Relaxed structures: amorphous Ta73Hf27 oxide

A learned potential made each cell by melting and quenching, and DFT then relaxed it at 0 K.

A cell of the glass, with its volume free (Hf8O71Ta22), relaxed in r2SCAN+rVV10:
101
Lattice="11.0754 0 0 0 11.0754 0 0 0 11.0754" pbc="T T T"
Ta 11.042 5.207 0.08
Ta 7.713 6.175 0.083
Hf 1.527 7.872 0.357
O 9.047 4.905 0.489
O 4.409 5.579 0.503
O 8.727 0.555 0.81
Ta 1.86 1.635 0.814
Hf 9.391 2.469 0.772
O 3.789 0.875 0.982
Ta 7.475 10.34 1.11
O 2.488 3.345 1.263
Hf 4.977 7.244 1.314
O 5.354 9.5 1.253
Ta 3.579 10.204 1.533
O 3.163 8.059 1.626
O 0.075 5.109 1.935
O 7.108 6.706 1.945
O 0.436 8.724 1.867
O 1.731 0.051 2.025
O 0.13 2.09 2.089
O 8.472 9.107 2.111
O 6.587 0.32 2.517
O 8.401 2.86 2.502
O 9.565 7.175 3.179
O 10.086 10.883 3.238
O 4.981 6.639 3.257
O 2.048 5.907 3.406
Ta 10.525 9.038 3.366
O 3.882 10.25 3.537
Ta 0.534 0.951 3.567
Ta 7.687 7.685 3.585
O 2.267 1.859 3.841
Hf 0.018 5.837 3.778
O 6.377 9.005 3.852
Ta 5.768 10.903 4.133
Ta 8.211 3.463 4.266
Ta 3.627 6.096 4.334
O 1.126 10.146 4.344
O 3.834 4.153 4.373
O 9.592 4.641 4.423
O 4.986 1.523 4.476
O 0.384 7.751 4.545
O 6.704 4.366 4.815
O 8.866 8.993 4.819
O 2.975 7.874 5.026
O 10.93 1.753 5.119
Ta 3.408 2.539 5.152
O 7.416 6.747 5.177
Ta 2.852 10.037 5.31
O 7.047 0.06 5.597
O 8.419 2.321 5.738
O 0.811 5.59 5.745
O 4.725 10.267 5.87
O 2.562 0.618 6.114
O 4.606 5.892 6.093
Ta 1.371 7.468 6.273
Ta 6.389 5.635 6.435
O 2.182 3.283 6.492
Ta 8.363 9.839 6.469
Ta 10.008 2.087 6.839
O 9.746 10.963 6.763
O 4.426 2.118 6.914
O 2.326 9.141 6.966
O 10.416 3.882 7.092
O 10.947 8.041 7.152
Ta 5.529 0.493 7.296
O 6.813 4.2 7.613
Ta 1.062 4.735 7.614
O 2.188 6.331 7.555
O 6.665 9.974 7.715
O 0.619 1.729 7.804
O 6.543 6.92 7.803
O 8.559 8.558 7.847
Hf 2.619 1.764 8.108
O 6.668 1.552 8.297
O 4.132 0.128 8.49
O 9.421 1.525 8.622
O 1.641 10.985 8.767
O 2.281 3.968 8.872
Hf 2.943 9.433 8.945
O 11.026 5.648 8.958
Hf 10.317 7.82 9.048
Ta 6.692 8.427 9.049
O 4.789 8.654 8.987
Ta 10.887 0.39 9.215
Ta 6.602 3.239 9.306
O 1.389 8.167 9.443
O 10.252 9.76 9.531
O 8.451 7.249 9.823
O 4.854 3.198 9.887
O 2.495 1.943 10.147
O 6.773 5.005 10.152
O 7.268 9.784 10.387
O 7.847 2.681 10.572
Hf 3.259 4.207 10.733
O 10.935 3.382 10.759
O 6.184 7.464 10.756
O 0.16 0.928 10.946
O 1.84 5.821 11.048
O 2.665 9.677 10.96
O 10.663 7.17 11.054
